Relaxed surfaces of CuNbMo2Se6 (Pm)

Miller indices refer to the conventional cell with roughly a = 5.9 Å, b = 10.2 Å, c = 13.4 Å, beta = 99.0°. A slab's termination, or an adsorbate's site, needn't be the most stable one. Unless it was free, the lattice is the bulk crystal's, which may come from another functional.

A (101) slab (12 Cu, 24 Mo, 12 Nb and 72 Se atoms), relaxed in r2SCAN+rVV10 with the first 59 atoms held:
120
Lattice="10.181 0 0 0 15.4685 0 0 0 30.8843" pbc="T T F"
Cu 5.091 0.734 12.364
Se 0 14.791 12.418
Mo 1.722 5.237 12.541
Nb 5.091 5.222 12.452
Mo 8.459 5.237 12.541
Se 3.396 7.156 12.505
Se 6.785 7.156 12.505
Se 0 7.116 12.605
Se 3.269 14.711 12.579
Se 6.912 14.711 12.579
Se 1.695 2.834 13.332
Se 8.486 2.834 13.332
Se 1.735 10.363 13.338
Se 5.091 10.413 13.322
Se 8.446 10.363 13.338
Mo 3.374 12.298 13.313
Mo 6.807 12.298 13.313
Se 5.091 2.78 13.439
Nb 0 12.319 13.356
Cu 0 14.773 14.814
Se 5.091 13.237 14.909
Mo 3.36 3.719 15.033
Mo 6.821 3.719 15.033
Nb 0 3.793 15.024
Se 5.091 5.593 15.017
Se 1.789 5.705 15.03
Se 8.392 5.705 15.03
Se 1.788 13.196 15.08
Se 8.393 13.196 15.08
Se 3.259 1.304 15.784
Se 6.922 1.304 15.784
Se 0 8.892 15.808
Se 3.387 8.867 15.843
Se 6.794 8.867 15.843
Mo 1.705 10.776 15.845
Mo 8.476 10.776 15.845
Se 0 1.351 15.912
Nb 5.091 10.801 15.892
Cu 5.091 15.29 15.984
Cu 0 6.417 16.661
Se 0 11.771 17.446
Cu 5.091 13.183 17.392
Nb 5.091 2.202 17.479
Se 3.396 4.136 17.533
Se 6.785 4.136 17.533
Mo 1.722 2.217 17.569
Mo 8.459 2.217 17.569
Se 0 4.096 17.633
Se 3.269 11.691 17.607
Se 6.912 11.691 17.607
Mo 3.374 9.278 18.34
Mo 6.807 9.278 18.34
Se 1.735 7.343 18.366
Se 8.446 7.343 18.366
Se 5.091 7.393 18.35
Nb 0 9.299 18.384
Se 1.695 15.283 18.36
Se 8.486 15.283 18.36
Se 5.091 15.229 18.466
Se 0 2.215 7.251
Se 1.796 13.961 8.24
Se 8.385 13.961 8.24
Se 5.091 1.921 8.278
Se 1.74 5.841 8.267
Se 8.441 5.841 8.267
Se 5.091 13.522 8.309
Cu 0 4.195 8.517
Nb 0 0.33 8.679
Se 5.091 7.599 8.741
Mo 3.718 15.456 9.055
Mo 6.463 15.456 9.055
Se 1.742 8.646 9.938
Se 8.439 8.646 9.938
Nb 0 6.679 9.987
Mo 3.295 6.705 10.087
Mo 6.886 6.705 10.087
Se 1.827 1.02 10.339
Se 8.354 1.02 10.339
Cu 5.091 2.465 10.571
Se 0 11.987 10.709
Se 3.329 4.297 10.756
Se 6.852 4.297 10.756
Se 3.339 11.934 10.793
Se 6.842 11.934 10.793
Mo 1.696 13.898 10.819
Mo 8.485 13.898 10.819
Nb 5.091 13.866 10.872
Se 0 4.25 10.952
Cu 0 9.41 11.541
Cu 0 11.704 19.926
Nb 0 0.88 20.048
Se 1.862 2.742 20.039
Se 8.319 2.742 20.039
Se 5.091 10.151 19.962
Mo 3.384 0.678 20.066
Mo 6.797 0.678 20.066
Se 5.091 2.565 20.075
Se 1.763 10.067 20.173
Se 8.418 10.067 20.173
Se 3.222 13.644 20.654
Se 6.959 13.644 20.654
Mo 1.753 7.602 20.806
Mo 8.428 7.602 20.806
Se 3.368 5.791 20.893
Se 6.813 5.791 20.893
Nb 5.091 7.75 20.959
Cu 5.091 12.132 21.105
Cu 0 3.552 21.317
Se 0 5.974 21.463
Mo 1.382 14.886 21.88
Mo 8.799 14.886 21.88
Se 0 12.825 22.03
Nb 5.091 14.452 22.292
Cu 5.091 10.153 22.587
Se 3.353 0.857 22.651
Se 6.828 0.857 22.651
Se 0 1.334 22.681
Se 3.317 8.522 22.667
Se 6.864 8.522 22.667
Se 5.091 12.367 23.565

A (13-2) slab (16 Cu, 32 Mo, 16 Nb and 96 Se atoms), relaxed in r2SCAN+rVV10 with the first 65 atoms held:
160
Lattice="16.3884 0 0 -6.0487 17.5026 0 0 0 25.8624" pbc="T T F"
Mo 0.908 3.405 11.147
Nb 4.375 9.162 11.133
Nb 15.508 0.452 11.162
Mo 2.655 6.289 11.196
Mo 6.102 12.153 11.154
Mo 7.801 15.034 11.201
Se 5.398 0.703 11.342
Se 10.537 9.454 11.342
Se -4.102 12.436 11.341
Se 7.113 3.653 11.357
Se 8.839 6.557 11.403
Se 8.575 12.633 11.416
Se -2.383 15.314 11.368
Se 1.626 0.991 11.548
Se 3.372 3.867 11.521
Se 10.265 15.538 11.518
Se 5.128 6.692 11.565
Se 6.895 9.765 11.564
Nb 7.915 1.23 11.719
Mo 9.572 4.147 11.695
Mo 11.308 7.063 11.728
Nb -3.321 9.968 11.709
Mo -1.634 12.907 11.715
Mo 0.077 15.793 11.727
Cu 13.201 1.759 12.097
Se 0.655 5.511 12.528
Se 2.444 8.355 12.64
Se 4.238 11.273 12.642
Se 5.89 14.187 12.643
Se 15.462 2.594 12.694
Se 7.548 17.023 12.748
Se 13.287 6.029 12.911
Cu 10.355 11.578 12.861
Se 0.229 11.679 12.933
Se 2.055 14.761 12.938
Se 11.409 2.954 12.951
Se 9.841 0.049 13.114
Se -1.391 8.82 13.087
Cu 13.673 3.784 13.545
Cu 2.427 12.455 13.488
Nb 2.567 4.312 13.923
Mo 4.355 7.265 13.907
Nb 7.822 13.022 13.893
Mo 9.548 16.013 13.915
Mo 0.908 1.392 13.962
Mo 6.102 10.149 13.956
Se 7.113 1.672 14.129
Se 8.844 4.564 14.103
Se 10.559 7.514 14.118
Se -2.405 13.314 14.102
Se -0.656 16.296 14.102
Se 12.286 10.418 14.164
Se -4.367 16.493 14.176
Se 3.372 1.896 14.278
Se 5.073 4.851 14.308
Se 6.818 7.727 14.281
Se 8.575 10.552 14.326
Se 10.342 13.625 14.324
Mo 9.572 2.151 14.487
Nb 11.361 5.09 14.479
Mo 13.019 8.008 14.456
Mo -1.634 10.923 14.488
Nb 0.125 13.829 14.47
Mo 1.813 16.767 14.475
Cu 0.259 5.619 14.857
Se 0.891 3.138 6.991
Se 4.804 9.042 7.234
Se 0.184 15.859 7.257
Se 9.592 4.14 7.351
Se 7.996 1.173 7.516
Se 9.929 8.031 7.464
Se -3.059 13.727 7.505
Se -3.08 9.871 7.608
Se 3.587 13.26 7.943
Se 13.336 1.97 8.053
Cu 1.506 14.282 8.247
Cu 11.43 3.176 8.321
Se 7.125 5.729 8.472
Se 5.365 2.768 8.631
Se 10.609 11.474 8.642
Se -2.344 17.352 8.601
Mo -0.691 2.331 8.654
Se 3.458 5.843 8.713
Mo 4.444 11.025 8.653
Se 8.334 14.766 8.705
Se 0.155 0.009 8.788
Se 6.877 11.417 8.806
Mo 6.118 0.387 8.925
Nb 1.067 4.726 8.885
Mo 7.743 3.243 8.969
Nb 9.558 6.123 9.025
Mo 3.17 8.409 8.952
Mo 11.373 9.178 9.007
Mo -3.362 11.879 9.027
Nb -1.499 14.982 8.982
Cu 5.529 7.336 9.128
Nb 5.855 13.724 9.091
Mo 8.046 17.38 9.066
Cu 3.605 15.201 9.405
Se 0.831 7.367 9.646
Se 5.858 16.273 9.883
Se -1.168 4.37 9.984
Se 2.419 10.53 9.967
Se 9.793 2.181 10.1
Se 13.168 7.82 10.14
Se 11.51 4.974 10.227
Se -1.367 10.895 10.175
Se 1.886 16.619 10.158
Se 0.339 13.702 10.288
Cu -0.978 8.543 10.663
Cu 4.094 17.416 10.771
Cu 7.142 17.435 15.174
Se 4.11 9.388 15.294
Se 2.444 6.503 15.431
Se 5.881 12.214 15.399
Se 15.486 0.545 15.529
Se 0.689 3.373 15.541
Se 0.436 9.793 15.458
Se 7.652 15.083 15.483
Se -1.455 6.875 15.782
Cu -2.605 15.291 15.758
Se 3.831 15.649 15.752
Se 13.405 3.864 15.927
Se 2.028 12.821 15.998
Se 11.391 1.173 16.1
Cu 6.15 0.258 16.495
Mo 2.729 2.309 16.657
Mo 11.083 3.777 16.671
Mo 4.274 5.275 16.663
Nb 6.015 8.241 16.701
Mo 7.783 11.152 16.658
Mo 9.588 13.956 16.687
Mo 1.566 15.388 16.677
Nb -4.959 16.849 16.682
Se -2.507 11.436 16.81
Nb 9.053 0.222 16.894
Se 8.701 2.798 16.895
Se 12.411 8.448 16.925
Nb -1.435 9.157 17.02
Mo -0.059 11.65 17.021
Se 5.095 2.783 17.112
Se 10.245 11.646 17.145
Se -0.682 14.177 17.063
Se -2.342 17.437 17.139
Mo 12.955 5.951 17.22
Se 8.455 8.797 17.207
Se -4.304 14.47 17.291
Se 6.578 5.851 17.354
Cu 3.813 9.732 17.605
Se 10.548 5.78 17.882
Se 2.518 4.383 18.118
Cu 1.838 8.441 18.054
Se 7.618 13.161 18.091
Se 1.058 1.341 18.249
Se 9.524 15.926 18.201
Se 3.94 7.38 18.285
Se 5.912 10.356 18.296
Se 1.257 16.996 18.55
Se 0.23 9.929 18.856
Se 14.101 5.6 19.119

A (20-1) slab (16 Cu, 32 Mo, 16 Nb and 96 Se atoms), relaxed in r2SCAN+rVV10 with the first 60 atoms held:
160
Lattice="10.181 0 0 0 26.5728 0 0 0 26.5114" pbc="T T F"
Cu 0 0.382 11.256
Nb 5.091 10.479 11.395
Mo 3.36 23.809 11.446
Mo 6.821 23.809 11.446
Nb 0 23.865 11.398
Cu 5.091 7.67 11.515
Mo 1.722 10.542 11.46
Mo 8.459 10.542 11.46
Se 5.091 5.37 11.796
Se 0 18.706 11.789
Se 1.788 5.433 11.96
Se 8.393 5.433 11.96
Se 3.269 18.731 11.967
Se 6.912 18.731 11.967
Se 1.735 2.112 12.133
Se 5.091 2.144 12.092
Se 8.446 2.112 12.133
Se 0 15.405 12.076
Se 3.387 15.404 12.118
Se 6.794 15.404 12.118
Se 1.789 12.34 13.244
Se 8.392 12.34 13.244
Se 5.091 12.24 13.297
Se 3.396 25.572 13.268
Se 6.785 25.572 13.268
Se 3.259 22.247 13.436
Se 6.922 22.247 13.436
Se 0 25.596 13.373
Se 1.695 9.013 13.476
Se 8.486 9.013 13.476
Se 0 22.358 13.515
Se 5.091 9.029 13.594
Cu 0 20.05 13.772
Cu 5.091 6.734 13.871
Mo 3.374 17.161 13.941
Mo 6.807 17.161 13.941
Mo 1.705 3.875 13.963
Nb 5.091 3.922 13.988
Mo 8.476 3.875 13.963
Nb 0 17.202 13.965
Cu 0 13.852 14.182
Nb 0 10.762 14.324
Nb 5.091 23.949 14.322
Mo 3.36 10.707 14.373
Mo 6.821 10.707 14.373
Cu 5.091 21.14 14.442
Mo 1.722 24.012 14.387
Mo 8.459 24.012 14.387
Se 0 5.603 14.716
Se 5.091 18.84 14.722
Se 3.269 5.628 14.894
Se 6.912 5.628 14.894
Se 1.788 18.903 14.887
Se 8.393 18.903 14.887
Se 0 2.303 15.002
Se 3.387 2.302 15.045
Se 6.794 2.302 15.045
Se 5.091 15.614 15.019
Se 1.735 15.582 15.06
Se 8.446 15.582 15.06
Se 0 5.409 7.226
Se 5.091 18.706 7.239
Se 3.374 22.645 7.161
Se 6.807 22.645 7.161
Se 1.695 12.033 7.336
Se 8.486 12.033 7.336
Se 5.091 11.884 7.438
Se 1.742 8.864 7.493
Se 8.439 8.864 7.493
Se 0 25.076 7.522
Se 5.091 8.762 7.559
Se 0 21.994 7.636
Cu 5.091 20.978 7.819
Mo 3.393 10.424 8.544
Mo 6.788 10.424 8.544
Nb 0 10.488 8.493
Cu 0 13.45 8.452
Mo 1.331 3.876 8.635
Mo 8.851 3.876 8.635
Cu 5.091 6.689 8.56
Mo 3.751 17.099 8.639
Mo 6.43 17.099 8.639
Cu 0 19.913 8.575
Mo 1.677 23.636 8.663
Mo 8.504 23.636 8.663
Nb 5.091 23.548 8.766
Se 3.283 2.225 8.867
Se 6.899 2.225 8.867
Se 1.765 15.451 8.892
Se 8.416 15.451 8.892
Se 3.016 5.662 9.04
Se 7.165 5.662 9.04
Se 0 1.832 9.105
Se 2.077 18.911 9.051
Se 8.104 18.911 9.051
Nb 5.091 4.025 9.182
Se 5.091 15.108 9.191
Nb 0 17.298 9.207
Cu 0 6.098 9.66
Cu 5.091 19.333 9.749
Se 1.808 25.466 10.332
Se 8.373 25.466 10.332
Se 3.382 12.137 10.374
Se 6.799 12.137 10.374
Se 5.091 25.425 10.39
Se 0 8.818 10.509
Se 3.277 8.811 10.483
Se 6.904 8.811 10.483
Se 0 12.138 10.502
Se 5.091 21.917 10.604
Se 1.688 22.093 10.57
Se 8.493 22.093 10.57
Mo 3.199 3.728 11.018
Mo 6.982 3.728 11.018
Mo 1.893 17.005 11.024
Mo 8.288 17.005 11.024
Nb 0 3.717 11.07
Nb 5.091 17.006 11.073
Se 1.705 25.908 16.116
Se 8.476 25.908 16.116
Se 0 12.682 16.333
Se 3.067 8.855 16.356
Se 7.114 8.855 16.356
Se 1.636 22.386 16.357
Se 8.545 22.386 16.357
Se 5.091 25.651 16.38
Nb 5.091 10.555 16.498
Se 3.291 12.341 16.455
Se 6.89 12.341 16.455
Mo 1.363 10.655 16.697
Mo 8.819 10.655 16.697
Se 5.091 22.554 16.672
Mo 3.398 4.023 16.847
Mo 6.783 4.023 16.847
Cu 5.091 7.775 16.834
Cu 5.091 20.219 16.82
Nb 0 4.067 16.918
Cu 0 6.921 16.897
Mo 1.678 17.317 16.87
Mo 8.503 17.317 16.87
Nb 5.091 17.391 16.939
Cu 0 1.023 17.095
Nb 0 24.236 17.225
Mo 3.089 24.181 17.16
Mo 7.092 24.181 17.16
Se 5.091 5.694 17.809
Se 0 18.943 17.786
Se 5.091 2.562 17.944
Se 1.761 5.674 17.937
Se 8.42 5.674 17.937
Se 0 15.781 17.944
Se 3.352 19.036 17.933
Se 6.829 19.036 17.933
Se 0 9.08 18.037
Se 3.323 15.858 18.043
Se 6.858 15.858 18.043
Se 1.714 2.477 18.08
Se 8.467 2.477 18.08
Se 1.851 24.42 19.162
Se 8.33 24.42 19.162

A (12-1) slab (12 Cu, 24 Mo, 12 Nb and 72 Se atoms), relaxed in r2SCAN+rVV10 with the first 46 atoms held:
120
Lattice="13.7845 0 0 3.2042 15.1982 0 0 0 26.8056" pbc="T T F"
Nb 5.657 2.205 11.265
Se 12.125 7.495 11.464
Se 9.056 10.067 11.502
Se 5.096 7.582 11.596
Se 2.341 10.131 11.559
Mo 12.369 0.256 11.837
Mo 6.401 5.423 11.857
Se 3.144 13.325 12.032
Se 12.992 10.744 12.112
Se 5.892 10.795 12.159
Se 9.907 13.481 12.174
Nb 13.116 3.479 12.414
Mo 7.208 8.651 12.521
Cu 10.791 11.294 12.609
Se 13.727 13.954 12.727
Se 0.693 1.323 12.752
Se 6.699 14.095 12.8
Cu 10.396 4.009 12.893
Se 7.516 1.373 12.968
Mo 13.971 6.763 13.047
Nb 8.049 11.883 13.14
Se 11.265 1.878 13.437
Se 1.456 4.581 13.409
Se 8.208 4.575 13.403
Se 4.298 2.086 13.452
Mo 14.794 9.962 13.727
Cu 4.822 12.569 13.759
Mo 8.81 15.124 13.769
Se 2.295 7.783 14.015
Se 9.119 8.003 14.042
Se 5.119 5.299 14.057
Se 12.166 5.303 14.06
Nb 15.617 13.159 14.292
Mo 6.401 3.123 14.405
Se 12.867 8.521 14.496
Cu 9.982 5.866 14.568
Se 5.9 8.558 14.702
Se 3.144 10.928 14.688
Se 9.907 11.086 14.83
Mo 13.191 1.26 14.949
Nb 7.259 6.394 15.044
Se 13.727 11.684 15.243
Se 3.943 14.32 15.339
Se 10.658 14.256 15.282
Se 6.699 11.771 15.376
Mo 13.971 4.445 15.616
Se 14.787 9.649 6.442
Se 7.475 6.029 7.762
Se 14.544 6.193 7.772
Se 3.924 6.89 7.917
Mo 13.319 8.267 7.882
Se 11.421 6.594 8.18
Se 8.291 9.4 8.252
Cu 2.045 8.279 8.396
Mo 14.095 10.829 8.47
Cu 9.315 7.323 8.866
Se 16.183 12.234 8.921
Se 8.951 12.526 8.919
Mo 5.479 5.597 9.088
Se 5.183 9.924 9.063
Se 11.894 9.87 9.1
Nb 15.007 14.581 9.072
Se 6.565 0.517 9.387
Se 12.996 12.966 9.43
Nb 6.663 7.841 9.481
Mo 12.44 2.34 9.611
Se 5.925 13.12 9.648
Se 0.188 0.391 9.742
Mo 13.146 5.803 9.941
Cu 10.803 13.612 9.932
Mo 7.19 11.027 10.018
Se 7.352 3.79 10.126
Se 3.564 1.105 10.221
Se 14.503 3.657 10.203
Se 10.436 1.07 10.29
Nb 13.976 9.026 10.51
Mo 7.99 14.174 10.592
Cu 8.241 1.524 10.71
Se 11.226 4.304 10.667
Se 4.24 4.378 10.922
Se 1.506 6.825 10.882
Se 8.405 6.884 11.107
Mo 14.807 12.277 11.16
Mo 8.005 9.633 15.642
Se 14.51 14.93 15.806
Se 1.569 2.312 15.902
Se 7.469 14.933 15.891
Se 8.227 2.508 16.139
Nb 14.692 7.659 16.217
Mo 8.837 12.832 16.302
Se 12.069 3.01 16.479
Se 5.026 3.168 16.61
Se 2.21 5.489 16.637
Cu 11.875 8.015 16.648
Cu 9.138 0.226 16.753
Se 9.238 5.564 16.758
Mo 15.575 10.917 16.817
Nb 6.358 0.841 16.865
Mo 7.02 4.567 17.15
Se 2.97 8.763 17.27
Se 12.954 6.088 17.353
Se 9.697 8.706 17.409
Cu 2.647 0.77 17.484
Mo 16.197 14.054 17.482
Mo 7.585 7.197 17.595
Se 6.561 9.532 17.839
Se 3.78 11.962 17.82
Se 10.871 12.257 17.802
Nb 13.779 1.697 17.864
Cu 11.581 10.086 17.896
Se 13.776 9.407 17.992
Se 14.396 12.662 18.29
Nb 8.708 10.963 18.429
Se 7.855 0.142 18.79
Se 11.708 0.676 18.808
Se 4.612 0.502 18.889
Mo 9.099 13.619 18.875
Se 6.139 5.861 19.022
Se 4.352 14.995 18.965
Se 7.871 12.175 20.413

A (111) slab (12 Cu, 24 Mo, 12 Nb and 72 Se atoms), relaxed in r2SCAN+rVV10 with the first 40 atoms held:
120
Lattice="11.7496 0 0 3.9759 14.9488 0 0 0 27.6991" pbc="T T F"
Se 1.055 0.535 11.925
Se 6.931 0.581 11.945
Se 11.752 4.474 11.898
Se 5.974 4.469 12.014
Se 3.02 8.109 12.022
Se 7.872 11.755 12.001
Se 13.782 11.76 12.007
Se 8.854 8.134 12.113
Mo 4.031 5.902 12.801
Mo 9.891 5.913 12.818
Nb 3.984 13.242 12.806
Nb 9.87 13.247 12.786
Cu 1.123 2.642 12.888
Se 3.176 3.63 13.52
Se 8.911 3.688 13.515
Se 11.85 7.378 13.526
Se 5.904 7.458 13.495
Se 4.984 10.974 13.516
Se 10.879 10.955 13.538
Se 7.809 14.703 13.54
Se 13.651 14.717 13.536
Cu 5.901 0.836 14.093
Cu 11.728 0.765 14.151
Nb 12.844 5.113 14.229
Mo 12.808 12.444 14.241
Nb 6.965 5.197 14.282
Mo 6.932 12.433 14.263
Se 3.038 6.597 15.027
Se 7.94 10.214 14.985
Se 13.806 10.228 15.01
Se 5.957 2.938 15.078
Se 11.794 2.865 15.114
Se 9.004 6.633 15.079
Se 5.058 13.878 15.15
Se 10.907 13.878 15.124
Cu 6.939 7.92 15.749
Mo 3.979 4.361 15.801
Mo 9.854 4.353 15.777
Mo 9.886 11.647 15.772
Mo 4.032 11.653 15.761
Se 3.851 2.477 7.085
Se 9.803 2.518 7.205
Se 5.22 8.806 7.193
Se 10.993 8.879 7.327
Cu 3.124 4.593 7.437
Se 2.836 6.836 7.387
Se 8.756 6.854 7.466
Se 4.87 14.195 7.499
Se 10.704 14.302 7.513
Nb 2.733 0.753 8.409
Nb 8.634 0.846 8.425
Mo 6.972 8.128 8.499
Mo 12.818 8.222 8.569
Se 2.879 9.778 8.9
Se 8.676 9.885 8.89
Se 7.871 13.411 8.949
Se 13.727 13.436 8.932
Se 11.811 5.977 9.037
Se 0.859 2.217 9.068
Se 6.762 2.258 9.135
Se 5.955 5.9 9.062
Cu 8.937 3.339 9.341
Cu 3.001 3.214 9.486
Nb 4.064 7.532 9.683
Nb 9.927 7.61 9.722
Mo 3.976 14.757 9.735
Mo 9.875 14.747 9.778
Se 3.035 5.289 10.532
Se 8.907 5.347 10.52
Se 10.864 12.543 10.485
Se 4.972 12.574 10.512
Se 4.013 1.292 10.62
Se 9.877 1.295 10.636
Se 5.949 8.985 10.631
Se 11.887 9.02 10.728
Cu 9.666 10.25 11.01
Mo 6.892 6.707 11.299
Mo 12.778 6.689 11.291
Mo 6.956 13.999 11.258
Mo 12.81 13.998 11.266
Se 3.067 2.023 16.318
Se 8.814 2.129 16.357
Se 4.937 9.357 16.407
Se 10.857 9.362 16.437
Se 13.833 13.122 16.452
Se 7.953 13.174 16.513
Se 11.852 5.716 16.586
Se 5.874 5.852 16.65
Mo 1.162 3.472 17.245
Nb 6.913 10.912 17.229
Nb 12.78 10.902 17.245
Mo 6.851 3.627 17.254
Cu 9.866 0.241 17.45
Se 0.418 1.037 17.724
Se 7.923 8.473 18.015
Se 13.767 8.516 17.958
Se 3 4.992 18.104
Se 4.898 12.353 18.134
Se 10.751 12.386 18.126
Se 6.154 1.37 18.151
Se 8.875 4.835 18.324
Nb 3.77 2.631 18.608
Nb 10.151 2.593 18.629
Mo 4.307 10 18.672
Mo 10.198 10.057 18.7
Cu 12.844 13.405 18.848
Cu 7.037 13.579 18.922
Mo 7.765 2.758 19.534
Mo 1.681 1.742 19.63
Cu 5.351 6.631 19.606
Se 12.128 3.871 19.735
Se 5.743 4.313 19.73
Mo 6.411 9.421 19.679
Mo 12.305 9.457 19.69
Se 7.888 11.415 19.753
Se 13.804 11.422 19.81
Se 9.149 0.619 19.877
Se 3.546 0.458 20.437
Se 4.48 8.445 20.773
Se 10.373 8.735 20.862

A (101) slab (12 Cu, 24 Mo, 12 Nb and 72 Se atoms), relaxed in r2SCAN+rVV10 with the first 61 atoms held:
120
Lattice="10.181 0 0 0 15.4685 0 0 0 31.6886" pbc="T T F"
Se 3.259 4.324 12.394
Se 6.922 4.324 12.394
Se 0 11.912 12.418
Se 0 4.371 12.522
Se 3.387 11.887 12.452
Se 6.794 11.887 12.452
Mo 1.705 13.797 12.455
Nb 5.091 13.821 12.502
Mo 8.476 13.797 12.455
Cu 5.091 2.841 12.594
Cu 0 9.437 13.271
Cu 5.091 0.734 14.002
Nb 5.091 5.222 14.089
Se 3.396 7.156 14.142
Se 6.785 7.156 14.142
Se 0 14.791 14.055
Mo 1.722 5.237 14.179
Mo 8.459 5.237 14.179
Se 0 7.116 14.243
Se 3.269 14.711 14.216
Se 6.912 14.711 14.216
Se 1.695 2.834 14.97
Se 8.486 2.834 14.97
Se 1.735 10.363 14.976
Se 5.091 10.413 14.96
Se 8.446 10.363 14.976
Nb 0 12.319 14.993
Mo 3.374 12.298 14.95
Mo 6.807 12.298 14.95
Se 5.091 2.78 15.076
Se 5.091 13.237 16.547
Cu 0 14.773 16.451
Mo 3.36 3.719 16.67
Mo 6.821 3.719 16.67
Nb 0 3.793 16.662
Se 5.091 5.593 16.655
Se 1.789 5.705 16.667
Se 8.392 5.705 16.667
Se 1.788 13.196 16.718
Se 8.393 13.196 16.718
Se 3.259 1.304 17.422
Se 6.922 1.304 17.422
Se 0 8.892 17.446
Se 0 1.351 17.55
Se 3.387 8.867 17.48
Se 6.794 8.867 17.48
Mo 1.705 10.776 17.483
Nb 5.091 10.801 17.53
Mo 8.476 10.776 17.483
Cu 5.091 15.29 17.622
Cu 0 6.417 18.299
Cu 5.091 13.183 19.03
Nb 5.091 2.202 19.117
Se 0 11.771 19.083
Mo 1.722 2.217 19.207
Mo 8.459 2.217 19.207
Se 3.396 4.136 19.17
Se 6.785 4.136 19.17
Se 3.269 11.691 19.244
Se 6.912 11.691 19.244
Se 0 4.096 19.271
Se 0 14.798 7.42
Se 3.234 15.231 7.416
Se 6.947 15.231 7.416
Se 0 3.37 7.857
Mo 1.314 1.287 8.118
Mo 8.867 1.287 8.118
Nb 5.091 0.956 8.75
Se 3.041 2.518 9.42
Se 7.14 2.518 9.42
Cu 5.091 3.609 9.668
Se 5.091 13.702 9.839
Se 5.091 5.892 9.933
Se 1.725 6.011 9.948
Se 8.456 6.011 9.948
Se 1.71 13.263 9.961
Se 8.471 13.263 9.961
Nb 0 15.221 10.06
Mo 3.041 15.354 10.058
Mo 7.14 15.354 10.058
Cu 0 2.553 10.224
Se 5.091 0.806 11.472
Se 5.091 8.571 11.528
Se 1.717 8.74 11.534
Se 8.464 8.74 11.534
Mo 3.399 6.745 11.67
Mo 6.782 6.745 11.67
Nb 0 6.844 11.675
Se 1.629 0.819 11.821
Se 8.552 0.819 11.821
Se 1.71 15.19 19.81
Se 8.471 15.19 19.81
Mo 3.396 9.254 19.94
Mo 6.785 9.254 19.94
Se 1.717 7.305 20.049
Se 8.464 7.305 20.049
Nb 0 9.242 20.012
Se 5.091 7.44 20.08
Se 5.091 15.244 20.228
Nb 0 0.687 21.465
Cu 0 11.582 21.452
Mo 3.046 0.744 21.631
Mo 7.135 0.744 21.631
Se 5.091 10.173 21.645
Se 1.648 2.765 21.701
Se 8.533 2.765 21.701
Se 5.091 2.443 21.769
Se 1.736 9.995 21.786
Se 8.445 9.995 21.786
Cu 5.091 12.482 21.834
Se 0 13.663 22.38
Se 3.222 13.787 22.713
Se 6.959 13.787 22.713
Nb 5.091 0.053 23.15
Cu 0 2.018 23.696
Mo 1.335 15.172 23.783
Mo 8.846 15.172 23.783
Se 3.148 1.368 24.256
Se 7.033 1.368 24.256
Se 0 0.614 25.672
